Relaxed structures from a DFT study of an O vacancy in amorphous In-Ga oxide (In:Ga = 3:1)

They can include metastable forms and reference structures, such as a clean host or a free molecule. Learned potentials proposed many of the starting structures, and made any amorphous part.

A periodic cell (Ga18In54O107), relaxed in HSE06:
179
Lattice="13.2113 0 0 0 13.2113 0 0 0 13.2113" pbc="T T T"
In 5.104 2.737 0.032
In 6.277 7.628 0.186
O 1.821 12.083 0.226
O 12.421 11.523 0.254
O 11.657 1.13 0.42
O 1.039 1.474 0.622
O 9.602 3.624 0.592
O 3.05 3.661 0.578
O 12.152 8.778 0.572
In 8.534 9.98 0.612
In 7.795 0.491 0.743
In 5.479 11.137 0.816
O 7.65 6.061 0.876
O 1.595 6.989 1.116
O 12.231 5.501 1.183
In 2.805 0.361 1.263
In 3.312 8.27 1.319
In 0.758 10.542 1.252
In 10.876 12.391 1.311
O 5.847 4.032 1.418
O 7.377 11.719 1.517
O 7.573 8.469 1.818
Ga 12.886 1.719 1.867
O 5.036 7.045 1.868
O 10.175 7.148 1.91
O 4.827 9.639 1.987
O 6.683 1.592 2.097
O 9.316 0.21 2.197
Ga 0.355 6.241 2.234
O 9.828 10.589 2.227
O 4.43 12.454 2.172
Ga 2.657 3.452 2.316
In 10.713 4.582 2.269
Ga 8.452 6.719 2.431
Ga 5.081 5.338 2.468
In 11.217 8.975 2.558
O 2.24 9.852 2.594
O 3.618 1.842 2.746
O 12.205 0.192 2.84
O 11.644 2.784 2.771
In 7.28 3.383 3.014
O 12.793 10.378 3.049
O 1.084 2.657 3.058
O 3.399 4.931 3.084
O 8.826 4.857 3.058
O 12.822 7.658 3.193
O 1.767 12.796 3.178
Ga 8.547 11.821 3.316
In 6.177 8.86 3.363
In 5.445 0.622 3.476
In 3.331 11.315 3.716
O 0.784 5.325 3.807
In 10.542 1.14 3.909
O 6.174 4.935 3.911
In 1.058 8.951 4.136
O 8.1 7.296 4.174
In 13.197 12.073 4.15
In 2.301 1.283 4.316
O 8.814 2.365 4.276
O 2.819 7.831 4.34
O 7.118 12.712 4.348
O 11.277 5.004 4.415
O 7.838 10.107 4.443
O 9.935 12.364 4.463
In 12.999 3.596 4.602
O 10.671 8.608 4.574
O 4.898 10.394 4.749
In 2.573 5.813 4.844
O 6.001 2.178 4.86
O 5.606 7.68 4.928
O 3.878 0.018 4.978
In 11.88 6.939 5.002
Ga 8.929 8.694 5.056
O 1.503 10.849 5.177
In 9.752 3.898 5.448
O 11.449 2.404 5.512
In 6.856 6.155 5.503
O 3.107 3.854 5.607
In 7.747 1.127 5.745
O 1.11 1.983 5.801
Ga 4.859 3.241 5.839
O 0.334 7.884 5.809
In 4.116 8.661 5.876
In 6.603 11.122 5.938
O 12.365 12.684 5.903
In 10.402 11.837 6.436
O 8.685 5.466 6.46
O 0.523 4.476 6.598
O 5.839 4.567 6.61
O 9.406 0.442 6.846
O 3.167 6.71 6.794
O 11.305 6.29 6.937
O 8.874 8.325 6.878
O 6.303 13.112 6.939
In 12.734 1.183 7.045
O 8.557 2.821 6.993
In 4.268 0.149 7.067
Ga 1.972 3.281 7.131
In 1.373 11.067 7.243
O 4.148 2.169 7.261
O 5.509 9.732 7.336
O 2.859 9.406 7.391
In 1.461 7.937 7.492
O 7.964 11.116 7.569
Ga 9.671 6.818 7.662
O 6.336 6.865 7.656
Ga 12.658 5.372 7.764
O 3.204 11.871 7.865
In 4.588 5.696 7.98
In 7.667 4.396 8.091
Ga 9.619 1.731 8.246
O 0.154 9.671 8.343
O 0.472 12.699 8.308
O 1.042 2.132 8.414
Ga 6.476 8.503 8.392
In 9.553 9.89 8.358
O 11.438 1.815 8.524
O 2.969 4.255 8.521
O 0.512 6.604 8.745
Ga 4.131 10.38 8.722
In 7.18 12.622 8.849
O 8.896 5.911 9.135
O 10.466 7.978 9.122
O 5.904 4.283 9.18
O 11.908 4.533 9.155
In 4.42 2.703 9.342
O 8.815 0.618 9.526
O 7.88 9.011 9.538
Ga 1.595 0.469 9.567
O 8.819 3.203 9.553
O 5.326 11.66 9.559
In 12.691 11.342 9.749
O 3.381 0.895 9.756
O 6.06 1.281 9.754
In 12.446 8.093 9.756
O 5.27 8.838 9.8
In 12.801 2.803 9.99
O 4.125 6.321 10.006
O 10.585 10.722 10.032
In 2.077 5.517 10.08
O 3.042 9.761 10.169
In 10.21 4.567 10.302
In 8.748 7.471 10.729
O 1.29 12.133 10.721
Ga 3.757 8.075 10.828
In 6.418 10.288 10.846
O 7.704 11.882 10.801
In 7.674 1.993 10.916
O 0.832 1.448 11.036
O 1.1 4.054 11.025
In 5.691 5.184 11.038
O 1.978 7.353 10.983
In 9.722 12.522 10.97
O 11.793 12.853 10.972
In 4.86 0.12 11.138
O 12.935 9.629 11.093
O 11.226 3.099 11.389
O 4.323 3.561 11.351
O 6.875 6.794 11.518
O 12.304 6.952 11.555
In 2.563 10.909 11.795
O 9.6 5.769 11.922
O 7.153 3.833 11.981
In 2.145 2.715 12.204
In 11.251 10.049 12.212
O 4.593 11.533 12.207
O 9.09 1.126 12.339
O 9.637 8.583 12.378
In 0.097 13.203 12.397
O 6.348 1.091 12.499
In 0.714 7.819 12.551
O 4.335 8.004 12.595
O 3.661 1.191 12.707
Ga 10.485 2.285 12.821
O 6.723 9.697 12.79
O 9.775 11.453 12.861
Ga 8.345 4.787 13.009
O 1.937 9.409 13.131
In 10.987 6.937 13.178

A periodic cell (Ga18In54O107), relaxed in r2SCAN:
179
Lattice="13.2113 0 0 0 13.2113 0 0 0 13.2113" pbc="T T T"
In 11 6.972 -0.001
In 5.131 2.656 0.124
In 6.275 7.627 0.2
O 12.397 11.595 0.156
O 1.798 12.097 0.184
O 11.625 1.146 0.438
O 1.009 1.502 0.615
O 3.095 3.663 0.599
O 12.189 8.823 0.58
In 8.528 10.001 0.628
In 7.787 0.449 0.732
O 9.553 3.642 0.698
In 5.436 11.145 0.762
O 7.694 6.093 0.914
O 1.626 6.966 1.143
In 2.762 0.404 1.214
O 12.249 5.516 1.158
In 0.709 10.561 1.214
O 5.894 4.105 1.371
In 3.309 8.291 1.363
In 10.887 12.399 1.36
O 7.335 11.696 1.552
Ga 12.879 1.735 1.875
O 5.063 7.09 1.905
O 7.586 8.483 1.852
O 6.606 1.626 1.99
O 10.21 7.145 1.97
O 4.793 9.697 2.018
O 4.404 12.479 2.095
O 9.284 0.217 2.221
Ga 0.354 6.245 2.245
O 9.826 10.58 2.248
Ga 2.637 3.474 2.329
In 10.732 4.637 2.31
Ga 5.094 5.362 2.467
Ga 8.468 6.751 2.482
In 11.218 8.985 2.616
O 2.2 9.868 2.575
O 3.629 1.853 2.714
O 12.202 0.194 2.837
O 11.653 2.811 2.792
In 7.297 3.396 2.965
O 12.763 10.414 3.013
O 1.093 2.631 3.066
O 3.42 4.942 3.082
O 8.846 4.88 3.159
O 12.831 7.665 3.219
O 1.775 12.77 3.178
Ga 8.499 11.822 3.293
In 5.415 0.624 3.421
In 6.179 8.898 3.369
O 0.811 5.269 3.746
In 3.369 11.3 3.653
O 6.199 4.955 3.897
In 10.567 1.115 3.987
In 1.105 8.917 4.149
O 8.798 2.355 4.232
O 8.181 7.306 4.236
O 2.925 7.839 4.229
In 0.002 12.062 4.168
In 2.334 1.273 4.311
O 7.071 12.724 4.312
O 11.303 5.057 4.435
O 7.873 10.107 4.464
O 9.866 12.317 4.458
In 12.995 3.595 4.601
O 10.742 8.656 4.683
O 4.92 10.39 4.736
O 5.96 2.22 4.772
In 2.547 5.832 4.829
O 5.686 7.699 4.95
O 3.899 13.192 4.961
In 11.934 6.943 5.1
Ga 8.974 8.707 5.128
O 1.421 10.782 5.233
In 9.703 3.953 5.39
O 11.405 2.473 5.53
In 6.882 6.142 5.509
O 3.07 3.821 5.566
In 7.628 1.201 5.683
O 0.587 7.583 5.749
O 12.147 12.887 5.694
O 1.126 1.955 5.791
Ga 4.832 3.261 5.802
In 4.159 8.647 5.846
In 6.662 11.121 5.933
O 8.739 5.544 6.488
In 10.262 12.038 6.451
O 0.513 4.422 6.592
O 5.817 4.572 6.601
O 3.26 6.638 6.733
O 9.269 0.578 6.774
O 8.424 2.912 6.941
O 6.307 13.041 6.935
In 12.746 1.172 6.971
O 8.962 8.394 6.97
In 4.246 0.092 7.094
Ga 1.96 3.252 7.13
O 11.385 6.286 7.065
O 4.195 2.127 7.203
O 5.686 9.74 7.313
In 1.38 10.88 7.332
O 2.99 9.274 7.432
O 8.323 11.214 7.454
In 1.583 7.719 7.558
O 6.395 6.797 7.723
Ga 9.743 6.861 7.724
O 11.256 10.924 7.814
O 3.204 11.767 7.834
Ga 12.686 5.226 7.864
In 4.571 5.655 8.039
In 7.652 4.508 8.1
Ga 9.464 1.821 8.19
O 0.478 12.648 8.201
O 0.348 9.299 8.267
O 11.283 1.631 8.367
O 0.952 2.071 8.406
Ga 6.514 8.46 8.409
O 2.967 4.164 8.524
In 9.601 9.867 8.598
Ga 4.158 10.312 8.705
O 0.566 6.401 8.837
In 7.213 12.603 8.828
O 5.918 4.279 9.211
O 11.947 4.272 9.204
O 8.932 5.95 9.181
In 4.441 2.681 9.291
O 10.515 7.991 9.263
Ga 1.576 0.516 9.501
O 8.778 0.658 9.51
O 8.847 3.24 9.516
O 5.346 11.64 9.475
O 3.387 0.843 9.639
O 7.854 9.033 9.606
In 12.421 11.51 9.601
O 6.054 1.27 9.708
In 12.603 8.093 9.764
O 5.227 8.819 9.752
In 12.368 2.274 9.997
O 4.084 6.275 10.06
O 3.016 9.763 10.16
In 10.248 4.61 10.32
O 10.433 10.83 10.34
In 1.994 5.309 10.36
O 1.169 12.259 10.684
O 11.755 0.058 10.8
In 8.768 7.483 10.792
Ga 3.705 8.049 10.828
O 7.645 11.914 10.814
In 7.633 2.041 10.889
O 1.914 7.36 10.945
In 6.34 10.304 10.865
O 0.876 1.655 11.025
O 12.888 9.817 10.951
In 4.841 0.12 11.108
In 5.676 5.177 11.086
In 9.652 12.654 11.071
O 4.419 3.469 11.372
O 11.168 3.126 11.489
O 6.884 6.798 11.538
O 12.326 6.977 11.578
In 2.44 10.94 11.715
O 7.204 3.853 11.975
O 9.63 5.78 11.97
In 2.256 2.943 12.067
O 4.567 11.488 12.12
In 11.244 10.082 12.217
O 9.052 1.187 12.349
In 0.106 0.095 12.364
O 6.343 1.044 12.468
O 9.634 8.602 12.451
O 3.628 1.202 12.647
In 0.748 7.788 12.602
O 4.312 7.982 12.6
O 6.705 9.695 12.804
Ga 10.429 2.319 12.928
O 9.723 11.557 12.936
Ga 8.348 4.807 13.039
O 1.923 9.424 13.113

A periodic cell (Ga18In54O107), relaxed in HSE06:
179
Lattice="13.2113 0 0 0 13.2113 0 0 0 13.2113" pbc="T T T"
In 5.1 2.687 0.098
In 6.274 7.634 0.194
O 12.406 11.6 0.165
O 1.819 12.075 0.213
O 11.615 1.143 0.439
O 0.997 1.459 0.635
O 3.054 3.658 0.598
O 12.181 8.84 0.576
In 8.53 10.002 0.628
O 9.571 3.654 0.669
In 7.773 0.471 0.752
In 5.445 11.143 0.768
O 7.689 6.097 0.9
O 1.624 6.978 1.15
In 2.768 0.397 1.209
O 12.237 5.543 1.175
In 0.711 10.555 1.219
In 3.314 8.297 1.336
In 10.886 12.396 1.349
O 5.884 4.08 1.367
O 7.337 11.713 1.53
O 7.566 8.491 1.843
Ga 12.872 1.712 1.881
O 5.037 7.067 1.865
O 10.195 7.191 1.94
O 6.642 1.625 2.05
O 4.801 9.69 2.01
O 4.41 12.477 2.103
O 9.291 0.211 2.214
Ga 2.632 3.457 2.332
In 10.741 4.62 2.296
Ga 0.354 6.257 2.256
O 9.817 10.59 2.254
Ga 5.094 5.352 2.45
Ga 8.472 6.754 2.464
In 11.223 8.992 2.609
O 2.202 9.849 2.584
O 3.608 1.833 2.715
O 12.188 0.185 2.849
O 11.652 2.806 2.778
In 7.312 3.411 2.958
O 12.764 10.417 3.005
O 1.085 2.628 3.078
O 3.438 4.906 3.097
O 8.863 4.884 3.111
O 12.834 7.672 3.226
O 1.768 12.746 3.203
Ga 8.513 11.839 3.294
In 5.415 0.628 3.43
In 6.183 8.907 3.371
In 3.374 11.289 3.633
O 0.824 5.27 3.752
O 6.226 4.967 3.866
In 10.559 1.133 3.957
O 8.804 2.375 4.239
O 8.167 7.304 4.217
In 1.106 8.91 4.163
In 13.203 12.045 4.176
In 2.315 1.252 4.302
O 2.908 7.828 4.279
O 7.076 12.721 4.314
O 11.304 5.05 4.432
O 7.87 10.101 4.472
O 9.859 12.356 4.476
In 12.997 3.599 4.604
O 10.729 8.633 4.658
O 4.911 10.39 4.735
O 5.955 2.199 4.806
In 2.571 5.813 4.826
O 5.679 7.702 4.935
O 3.895 13.195 4.945
In 11.922 6.941 5.096
Ga 8.969 8.692 5.116
O 1.391 10.762 5.253
In 9.722 3.945 5.404
O 11.415 2.459 5.504
In 6.872 6.142 5.492
O 3.077 3.816 5.597
In 7.64 1.196 5.674
O 12.176 12.857 5.727
O 1.14 1.941 5.799
Ga 4.829 3.236 5.838
O 0.545 7.604 5.758
In 4.165 8.651 5.849
In 6.676 11.111 5.94
O 8.724 5.535 6.469
In 10.266 12.059 6.459
O 0.493 4.399 6.61
O 5.813 4.576 6.584
O 3.246 6.625 6.74
O 9.238 0.565 6.804
O 8.453 2.913 6.939
O 6.311 13.021 6.935
In 4.26 0.069 7.046
In 12.762 1.159 6.975
O 8.978 8.389 6.956
Ga 1.951 3.25 7.138
O 11.37 6.264 7.054
O 4.215 2.092 7.228
O 5.689 9.74 7.305
In 1.386 10.878 7.343
O 3.002 9.269 7.436
In 1.577 7.722 7.535
O 8.318 11.211 7.463
O 6.374 6.807 7.706
Ga 9.742 6.86 7.719
O 11.232 10.936 7.821
O 3.209 11.778 7.831
Ga 12.683 5.237 7.875
In 4.571 5.65 8.026
In 7.658 4.499 8.079
Ga 9.464 1.814 8.202
O 0.485 12.628 8.239
O 0.367 9.292 8.262
O 11.291 1.637 8.355
O 0.952 2.052 8.411
Ga 6.503 8.46 8.407
O 2.982 4.15 8.522
In 9.593 9.866 8.595
Ga 4.157 10.32 8.713
O 0.566 6.42 8.832
In 7.211 12.601 8.831
O 5.924 4.273 9.183
O 11.942 4.285 9.217
O 8.932 5.945 9.168
In 4.446 2.672 9.298
O 10.516 7.992 9.25
Ga 1.576 0.518 9.533
O 8.769 0.659 9.525
O 8.838 3.235 9.507
O 5.351 11.634 9.482
O 7.855 9.017 9.594
In 12.388 11.53 9.6
O 3.375 0.873 9.71
O 6.053 1.269 9.742
In 12.595 8.114 9.75
O 5.232 8.833 9.754
In 12.364 2.286 9.985
O 4.107 6.277 10.048
O 3.032 9.776 10.182
In 10.229 4.598 10.309
O 10.406 10.832 10.336
In 2.028 5.312 10.358
O 1.185 12.28 10.731
O 11.742 0.04 10.807
In 8.771 7.486 10.785
Ga 3.717 8.054 10.827
O 7.64 11.913 10.808
In 7.635 2.042 10.898
O 12.855 9.847 10.911
In 6.346 10.308 10.863
O 0.844 1.672 11.039
In 5.71 5.18 11.048
O 1.945 7.339 10.967
In 4.843 0.138 11.132
In 9.637 12.642 11.078
O 4.443 3.495 11.37
O 11.136 3.102 11.46
O 6.892 6.798 11.54
O 12.339 7.027 11.582
In 2.454 10.95 11.731
O 7.241 3.876 11.94
In 2.252 2.955 12.047
O 9.65 5.794 11.95
O 4.573 11.52 12.141
In 11.247 10.087 12.209
In 0.101 0.09 12.367
O 9.037 1.172 12.361
O 9.636 8.609 12.436
O 6.335 1.082 12.498
In 0.766 7.776 12.602
O 4.325 8.019 12.595
O 3.622 1.225 12.66
O 6.713 9.703 12.797
Ga 10.423 2.307 12.915
O 9.739 11.537 12.936
Ga 8.367 4.827 13.022
O 1.907 9.425 13.107
In 11.005 6.999 13.203

A periodic cell (Ga18In54O107), relaxed in r2SCAN:
179
Lattice="13.2113 0 0 0 13.2113 0 0 0 13.2113" pbc="T T T"
In 10.962 6.925 0.043
In 5.115 2.661 0.101
O 1.781 12.066 0.137
In 6.289 7.589 0.225
O 12.38 11.512 0.207
O 11.638 1.115 0.386
O 1.012 1.475 0.585
O 9.575 3.593 0.643
O 3.085 3.658 0.574
O 12.173 8.784 0.587
In 8.529 9.973 0.633
In 7.8 0.442 0.721
In 5.441 11.123 0.758
O 7.698 6.051 0.919
In 2.739 0.343 1.24
O 12.25 5.492 1.215
O 1.628 6.952 1.19
In 0.727 10.538 1.229
In 10.861 12.4 1.327
O 5.86 4.074 1.395
In 3.313 8.27 1.385
O 7.335 11.684 1.542
Ga 12.871 1.717 1.843
O 5.061 7.061 1.924
O 7.591 8.45 1.851
O 6.618 1.6 1.998
O 10.203 7.137 2.004
O 4.819 9.658 1.998
O 4.402 12.449 2.085
O 9.278 0.207 2.221
O 9.822 10.583 2.243
Ga 2.656 3.472 2.311
In 10.718 4.576 2.305
Ga 0.351 6.242 2.288
Ga 5.075 5.339 2.491
Ga 8.467 6.714 2.49
In 11.21 9 2.611
O 2.225 9.869 2.578
O 3.62 1.854 2.712
O 12.188 0.181 2.807
O 11.649 2.768 2.799
O 1.083 2.672 3.038
In 7.283 3.356 2.994
O 8.834 4.842 3.141
O 3.386 4.951 3.101
O 12.786 10.405 3.061
O 1.74 12.811 3.128
O 12.833 7.693 3.218
Ga 8.505 11.827 3.29
In 5.419 0.614 3.424
In 6.185 8.875 3.371
In 3.348 11.327 3.69
O 6.197 4.923 3.901
O 0.785 5.354 3.854
In 10.591 1.106 4.018
O 8.162 7.286 4.238
In 1.076 8.993 4.165
In 13.197 12.101 4.173
In 2.308 1.284 4.303
O 8.811 2.334 4.263
O 2.872 7.867 4.301
O 7.098 12.729 4.329
O 11.292 5.055 4.417
O 7.852 10.094 4.453
O 9.885 12.305 4.454
In 13.002 3.617 4.6
O 10.699 8.673 4.671
O 4.934 10.384 4.731
O 5.977 2.208 4.791
In 2.561 5.872 4.89
O 5.633 7.618 4.902
O 3.9 13.201 4.883
In 11.926 6.973 5.039
Ga 8.942 8.701 5.124
O 1.533 10.909 5.174
In 9.717 3.936 5.412
In 6.883 6.106 5.494
O 11.417 2.513 5.556
O 3.109 3.921 5.638
In 7.651 1.19 5.738
O 12.16 12.982 5.702
O 1.102 2.036 5.776
Ga 4.831 3.203 5.846
O 0.458 7.841 5.833
In 4.197 8.658 5.847
In 6.65 11.144 5.921
In 10.286 12.04 6.441
O 8.731 5.512 6.484
O 0.541 4.531 6.595
O 5.808 4.545 6.606
O 9.386 0.624 6.789
O 3.206 6.864 6.868
O 6.21 13.056 6.925
In 12.699 1.288 7.049
O 8.442 2.891 6.983
O 11.338 6.368 6.973
O 8.853 8.364 6.978
Ga 1.965 3.305 7.115
In 4.051 13.17 7.12
O 4.12 2.08 7.208
In 1.718 11.37 7.247
O 5.776 9.637 7.279
O 3.119 9.633 7.381
O 8.292 11.243 7.431
In 1.527 8.181 7.56
O 6.431 6.735 7.698
Ga 9.69 6.82 7.701
Ga 12.703 5.437 7.765
O 11.21 10.865 7.773
In 4.578 5.69 7.993
In 7.615 4.47 8.105
O 0.451 12.844 8.205
Ga 9.562 1.84 8.257
O 0.561 9.899 8.261
O 1.013 2.237 8.423
Ga 6.655 8.394 8.351
O 11.386 1.948 8.527
O 2.973 4.26 8.507
In 9.571 9.839 8.559
O 0.581 6.681 8.726
Ga 4.317 10.059 8.78
In 7.16 12.63 8.782
O 5.867 4.247 9.203
O 11.952 4.674 9.217
O 8.874 5.927 9.173
O 10.488 7.915 9.214
In 4.398 2.646 9.28
O 5.231 11.577 9.366
Ga 1.522 0.504 9.541
O 8.799 0.619 9.484
In 12.547 11.292 9.484
O 8.788 3.222 9.557
O 7.887 8.994 9.62
O 3.35 0.804 9.67
O 6.028 1.226 9.722
O 5.329 8.724 9.74
In 12.458 7.911 9.881
In 12.787 2.863 10.001
O 4.11 6.285 10.046
In 2.053 5.495 10.059
O 3.076 9.617 10.173
In 10.2 4.583 10.306
O 10.37 10.629 10.325
O 1.24 12.095 10.588
O 7.579 11.92 10.746
In 8.735 7.437 10.823
O 11.764 12.827 10.825
In 7.635 1.971 10.896
Ga 3.733 7.977 10.907
In 6.365 10.274 10.854
O 0.814 1.455 11.021
O 12.887 9.614 10.961
In 9.67 12.534 10.989
In 4.817 0.101 11.127
O 1.072 4.069 11.065
In 5.644 5.11 11.089
O 1.945 7.289 11.06
O 4.291 3.455 11.337
O 11.208 3.119 11.403
O 6.848 6.734 11.553
O 12.313 6.839 11.666
In 2.468 10.859 11.699
O 7.131 3.782 12.016
O 9.588 5.739 11.971
O 4.594 11.436 12.08
In 2.16 2.711 12.198
In 11.236 10.056 12.199
O 9.074 1.131 12.311
In 0.044 13.162 12.299
O 6.334 1.02 12.473
O 9.626 8.544 12.47
O 4.339 7.958 12.645
O 3.645 1.141 12.691
In 0.713 7.744 12.654
Ga 10.463 2.289 12.826
O 6.719 9.662 12.79
O 9.699 11.518 12.91
Ga 8.322 4.749 13.041
O 1.925 9.382 13.119

A periodic cell (Ga18In54O107), relaxed in HSE06:
179
Lattice="13.2113 0 0 0 13.2113 0 0 0 13.2113" pbc="T T T"
In 10.96 6.947 0.047
In 5.067 2.71 0.054
In 6.286 7.601 0.223
O 12.386 11.503 0.212
O 1.787 12.056 0.157
O 11.636 1.104 0.373
O 1.006 1.454 0.589
O 9.601 3.606 0.611
O 3.034 3.664 0.567
O 12.173 8.793 0.576
In 8.532 9.973 0.634
In 7.787 0.467 0.739
In 5.452 11.124 0.772
O 7.692 6.054 0.905
In 2.744 0.334 1.244
O 12.237 5.515 1.242
O 1.627 6.967 1.208
In 0.733 10.531 1.231
In 10.86 12.393 1.31
O 5.842 4.037 1.393
In 3.321 8.275 1.368
O 7.34 11.704 1.524
Ga 12.865 1.698 1.837
O 7.575 8.457 1.845
O 5.034 7.032 1.881
O 10.19 7.18 1.984
O 4.84 9.641 1.984
O 6.668 1.59 2.072
O 4.403 12.444 2.102
O 9.291 0.201 2.213
O 9.819 10.59 2.248
Ga 2.649 3.462 2.311
In 10.725 4.562 2.297
Ga 0.35 6.252 2.304
Ga 5.074 5.324 2.474
Ga 8.468 6.716 2.474
In 11.219 9.007 2.605
O 2.235 9.861 2.578
O 3.6 1.843 2.707
O 12.177 0.174 2.808
O 11.641 2.76 2.772
O 1.071 2.671 3.038
In 7.293 3.367 2.993
O 8.847 4.844 3.091
O 3.403 4.918 3.119
O 12.799 10.403 3.057
O 1.732 12.814 3.137
O 12.835 7.697 3.232
Ga 8.521 11.843 3.295
In 5.42 0.619 3.436
In 6.193 8.895 3.377
In 3.34 11.33 3.698
O 6.221 4.936 3.872
O 0.8 5.348 3.859
In 10.573 1.126 3.966
O 8.157 7.283 4.224
In 1.083 8.992 4.168
In 13.194 12.095 4.169
In 2.293 1.281 4.293
O 8.816 2.353 4.272
O 2.857 7.859 4.338
O 7.105 12.724 4.338
O 11.296 5.049 4.422
O 7.852 10.091 4.461
O 9.891 12.342 4.47
In 13.005 3.619 4.602
O 10.692 8.659 4.648
O 4.928 10.387 4.732
O 5.973 2.197 4.823
O 3.893 0.009 4.874
In 2.578 5.862 4.887
O 5.634 7.63 4.886
In 11.917 6.98 5.044
Ga 8.942 8.69 5.114
O 1.551 10.913 5.159
In 9.739 3.921 5.429
O 11.428 2.487 5.521
In 6.875 6.112 5.478
In 7.661 1.185 5.732
O 3.118 3.929 5.675
O 12.212 12.932 5.745
O 1.112 2.047 5.772
O 0.423 7.881 5.84
Ga 4.833 3.192 5.878
In 4.201 8.655 5.851
In 6.66 11.135 5.931
In 10.305 12.06 6.448
O 8.72 5.5 6.464
O 0.521 4.533 6.609
O 5.808 4.559 6.59
O 9.353 0.602 6.817
O 3.195 6.862 6.871
O 6.213 13.04 6.931
In 12.726 1.276 7.047
O 8.469 2.888 6.979
O 11.327 6.359 6.969
O 8.881 8.359 6.964
Ga 1.948 3.329 7.127
In 4.068 13.176 7.087
O 4.154 2.07 7.24
In 1.759 11.401 7.222
O 5.775 9.636 7.272
O 3.13 9.619 7.387
O 8.283 11.236 7.443
In 1.505 8.207 7.551
O 6.411 6.748 7.679
Ga 9.675 6.808 7.693
Ga 12.698 5.454 7.777
O 11.186 10.876 7.794
In 4.574 5.694 7.979
In 7.618 4.454 8.082
O 0.6 9.963 8.213
O 0.49 12.856 8.224
Ga 9.563 1.824 8.267
O 1.007 2.252 8.42
Ga 6.628 8.395 8.356
O 11.393 1.944 8.5
O 2.98 4.264 8.517
In 9.556 9.832 8.555
O 0.568 6.71 8.732
Ga 4.306 10.061 8.791
In 7.156 12.625 8.789
O 5.872 4.249 9.175
O 11.942 4.689 9.227
O 8.861 5.905 9.157
O 10.464 7.891 9.223
In 4.405 2.649 9.298
O 5.232 11.564 9.38
O 8.795 0.61 9.501
O 8.783 3.204 9.547
In 12.569 11.276 9.452
Ga 1.531 0.501 9.569
O 7.876 8.975 9.608
O 3.342 0.843 9.737
O 5.325 8.737 9.747
O 6.028 1.227 9.755
In 12.41 7.849 9.91
In 12.782 2.871 9.981
O 4.127 6.291 10.037
In 2.086 5.483 10.076
O 3.08 9.619 10.199
In 10.179 4.567 10.296
O 10.29 10.599 10.337
O 1.254 12.096 10.622
In 8.737 7.442 10.815
O 7.556 11.931 10.752
O 11.756 12.738 10.83
In 7.64 1.969 10.908
Ga 3.736 7.975 10.912
O 12.833 9.595 10.891
In 6.372 10.275 10.853
O 0.766 1.448 11.023
O 1.091 4.046 11.042
In 5.687 5.123 11.049
In 9.653 12.504 10.985
O 1.969 7.252 11.091
In 4.823 0.124 11.157
O 4.324 3.498 11.336
O 11.191 3.096 11.372
O 6.855 6.747 11.555
O 12.335 6.831 11.705
In 2.493 10.868 11.718
O 9.605 5.753 11.948
O 7.173 3.811 11.978
O 4.595 11.474 12.111
In 2.101 2.686 12.223
In 11.235 10.063 12.174
O 9.062 1.12 12.323
In 0.036 13.127 12.285
O 6.32 1.072 12.508
O 9.629 8.543 12.464
O 4.348 7.997 12.643
O 3.626 1.168 12.701
In 0.731 7.728 12.668
Ga 10.463 2.278 12.81
O 6.728 9.675 12.785
O 9.712 11.5 12.912
Ga 8.344 4.767 13.026
O 1.908 9.384 13.11
